Relaxed surfaces of VSbO5 (C2/c)

Miller indices refer to the conventional cell with roughly a = 7.0 Å, b = 8.6 Å, c = 7.2 Å, beta = 113.2°. A slab's termination, or an adsorbate's site, needn't be the most stable one. Unless it was free, the lattice is the bulk crystal's, which may come from another functional.

A (110) slab (30 O, 6 Sb and 6 V atoms), relaxed in r2SCAN+rVV10:
42
Lattice="5.5455 0 0 -1.7773 6.931 0 0 0 31.4807" pbc="T T F"
O 1.183 5.611 7.251
V 0.84 5.906 8.754
O -0.722 6.707 8.866
O 2.077 6.879 9.543
O 0.57 4.381 9.637
O 0.148 1.905 10.227
Sb 3.766 6.91 10.477
Sb -0.712 3.507 10.745
O 3.615 4.972 10.809
O 3.226 2.464 11.343
O 1.612 0.114 11.702
O 4.414 0.219 12.163
V 2.943 1.051 12.275
O 0.134 3.679 12.48
O 2.731 1.525 13.919
V -0.276 4.169 14.076
O 3.764 4.946 14.111
O 0.951 5.229 14.653
O -0.494 2.789 15.028
O 4.591 0.175 15.51
Sb 3.491 1.745 15.74
Sb 2.603 5.21 15.74
O 2.392 3.315 15.971
O 1.932 0.701 16.452
O -1.29 5.192 16.828
O 1.442 5.474 17.369
V -0.064 6.252 17.405
O 4.252 1.965 17.562
O -0.473 6.742 19
V 4.04 2.439 19.206
O 2.569 3.27 19.318
O -0.174 3.375 19.778
O 3.757 1.026 20.137
O 1.59 5.448 20.671
Sb 0.372 6.913 20.735
Sb 1.44 3.511 21.004
O 1.289 1.584 21.254
O -0.91 6.039 21.844
O 3.128 3.541 21.938
O 0.382 3.713 22.615
V 4.366 4.515 22.726
O 4.023 4.809 24.23

A (100) slab (40 O, 8 Sb and 8 V atoms), relaxed in r2SCAN+rVV10:
56
Lattice="7.1553 0 0 0 8.6272 0 0 0 26.7299" pbc="T T F"
O 1.463 3.874 7.278
O 5.04 4.753 7.278
O 2.987 1.671 7.841
O 6.565 6.956 7.841
O 5.272 0.667 8.449
V 1.814 2.865 8.43
V 5.391 5.762 8.43
O 1.694 7.96 8.449
Sb 3.474 0.026 8.746
Sb 7.052 8.601 8.746
O 0.422 1.815 8.784
O 4 6.812 8.784
O 2.415 3.701 9.862
O 5.993 4.926 9.862
O 3.283 0.411 10.625
O 6.861 8.217 10.625
O 5.144 2.475 11.168
O 1.566 6.153 11.168
Sb 2.178 4.302 11.685
Sb 5.755 4.325 11.685
V 3.971 1.459 11.849
O 0.385 3.602 11.752
O 3.962 5.026 11.752
V 0.394 7.168 11.849
O 2.779 2.511 12.409
O 6.357 6.116 12.409
O 4.651 0.559 13.124
O 1.073 8.068 13.124
O 5.528 3.755 13.606
O 1.95 4.872 13.606
O 0.244 1.802 14.321
O 3.821 6.825 14.321
V 6.207 2.855 14.881
V 2.629 5.772 14.881
Sb 0.845 0.011 15.045
O 2.638 0.712 14.978
O 6.216 7.915 14.978
Sb 4.423 8.616 15.045
O 5.035 1.839 15.562
O 1.457 6.788 15.562
O 6.895 3.903 16.104
O 3.318 4.724 16.104
O 0.608 0.613 16.868
O 4.185 8.015 16.868
O 2.601 2.498 17.946
O 6.179 6.129 17.946
Sb 3.126 4.34 17.984
Sb 6.704 4.287 17.984
V 1.209 1.449 18.3
O 4.907 3.646 18.281
O 1.329 4.981 18.281
V 4.787 7.179 18.3
O 0.036 2.642 18.889
O 3.613 5.985 18.889
O 1.56 0.439 19.452
O 5.138 8.188 19.452

A (110) slab (40 O, 8 Sb and 8 V atoms), relaxed in r2SCAN+rVV10 with the first 20 atoms held:
56
Lattice="5.5455 0 0 -1.7773 6.931 0 0 0 36.622" pbc="T T F"
O -0.452 2.752 15.092
O 4.48 0.151 15.324
Sb 3.491 1.745 15.74
Sb 2.603 5.21 15.74
O 2.503 3.338 16.157
O 1.89 0.738 16.389
O 4.129 5.391 16.998
O 1.352 5.486 17.277
V -0.086 6.368 17.46
O 4.281 1.737 17.563
O 1.536 0.032 19.059
V 4.126 2.332 19.162
O 2.688 3.214 19.345
O -0.088 3.309 19.623
O 3.928 1.031 20.233
O 1.537 5.362 20.465
Sb 2.326 0.024 20.882
Sb 1.438 3.489 20.882
O 1.338 1.617 21.298
O -1.053 5.948 21.53
O 1.072 5.626 7.227
V 0.749 5.899 8.74
O -0.804 6.703 8.892
O 2.002 6.826 9.54
O 0.479 4.365 9.612
O 0.016 1.903 10.149
Sb 3.676 6.927 10.494
Sb -0.805 3.506 10.722
O 3.573 5.005 10.897
O 3.103 2.486 11.265
O 1.492 0.2 11.753
O 4.293 0.273 12.154
V 2.841 1.131 12.282
O 0.05 3.542 12.458
O 2.699 1.71 13.91
V -0.253 4.079 14.064
O 3.825 4.917 14.183
O 1.031 5.085 14.551
O 3.01 3.615 22.071
O 0.216 3.782 22.439
V 4.293 4.62 22.558
O 3.119 0.058 22.712
O 3.99 5.158 24.164
V 2.976 0.638 24.34
O 1.524 1.495 24.468
O 4.326 1.569 24.869
O 0.937 6.214 25.357
O 0.467 3.695 25.725
Sb -0.7 5.193 25.9
Sb 0.365 1.773 26.128
O -1.521 6.796 26.473
O 3.561 4.334 27.01
O 2.039 1.874 27.082
O 4.844 1.997 27.73
V 3.292 2.801 27.882
O 2.968 3.073 29.394
